Relaxed crystal structures

Ag2P3O9 (P63/mcm), relaxed in r2SCAN:
{"group": "P6_3/mcm", "cell": {"a": 6.63, "c": 9.698}, "sites": [["Ag", "4d", "1/3", "2/3", 0], ["P", "6g", 0.2579, 0, 0.25], ["O", "6g", 0.7821, 0, 0.25], ["O", "12k", 0.3732, 0, 0.1174]]}

ZrMnP (Pnma), relaxed in r2SCAN:
{"group": "Pnma", "cell": {"a": 6.451, "b": 3.631, "c": 7.586}, "sites": [["Zr", "4c", 0.033, 0.25, 0.1761], ["Mn", "4c", 0.1346, 0.25, 0.5598], ["P", "4c", 0.2652, 0.25, 0.8721]]}

Sc4Co3Ru (P4/mmm), relaxed in r2SCAN:
{"group": "P4/mmm", "cell": {"a": 3.182, "c": 12.452}, "sites": [["Sc", "2g", 0, 0, 0.1245], ["Sc", "2g", 0, 0, 0.3739], ["Co", "1c", 0.5, 0.5, 0], ["Co", "2h", 0.5, 0.5, 0.2451], ["Ru", "1d", 0.5, 0.5, 0.5]]}

Ta2FeAl3 (P63/mmc), relaxed in r2SCAN:
{"group": "P6_3/mmc", "cell": {"a": 5.058, "c": 8.041}, "sites": [["Ta", "4f", "1/3", "2/3", 0.0647], ["Fe", "2a", 0, 0, 0], ["Al", "6h", 0.8325, 0.665, 0.25]]}

V6Cr3Mn (P21/m), relaxed in r2SCAN:
{"group": "P2_1/m", "cell": {"a": 7.349, "b": 4.105, "c": 8.839, "beta": 107.66}, "sites": [["V", "2e", 0.0475, 0.25, 0.398], ["V", "2e", 0.248, 0.25, 1.0003], ["V", "2e", 0.3477, 0.25, 0.2993], ["V", "2e", 0.4491, 0.25, 0.601], ["V", "2e", 0.6518, 0.25, 0.1982], ["V", "2e", 0.8558, 0.25, 0.8029], ["Cr", "2e", 0.1518, 0.25, 0.701], ["Cr", "2e", 0.7512, 0.25, 0.4984], ["Cr", "2e", 0.9481, 0.25, 0.1012], ["Mn", "2e", 0.5488, 0.25, 0.902]]}

V6Cr3Mn (P21/m), no spin, relaxed in r2SCAN:
{"group": "P2_1/m", "cell": {"a": 7.079, "b": 4.071, "c": 8.816, "beta": 105.67}, "sites": [["V", "2e", 0.0449, 0.25, 0.3991], ["V", "2e", 0.2533, 0.25, 0.9981], ["V", "2e", 0.3494, 0.25, 0.3005], ["V", "2e", 0.4459, 0.25, 0.6042], ["V", "2e", 0.6511, 0.25, 0.1951], ["V", "2e", 0.8542, 0.25, 0.8047], ["Cr", "2e", 0.1501, 0.25, 0.7003], ["Cr", "2e", 0.7478, 0.25, 0.4999], ["Cr", "2e", 0.951, 0.25, 0.1004], ["Mn", "2e", 0.5504, 0.25, 0.901]]}

Ta (P63/mmc), no spin, relaxed in r2SCAN:
{"group": "P6_3/mmc", "cell": {"a": 5.446, "c": 8.67}, "sites": [["Ta", "4f", "1/3", "2/3", 0.0621], ["Ta", "2a", 0, 0, 0], ["Ta", "6h", 0.8294, 0.6588, 0.25]]}
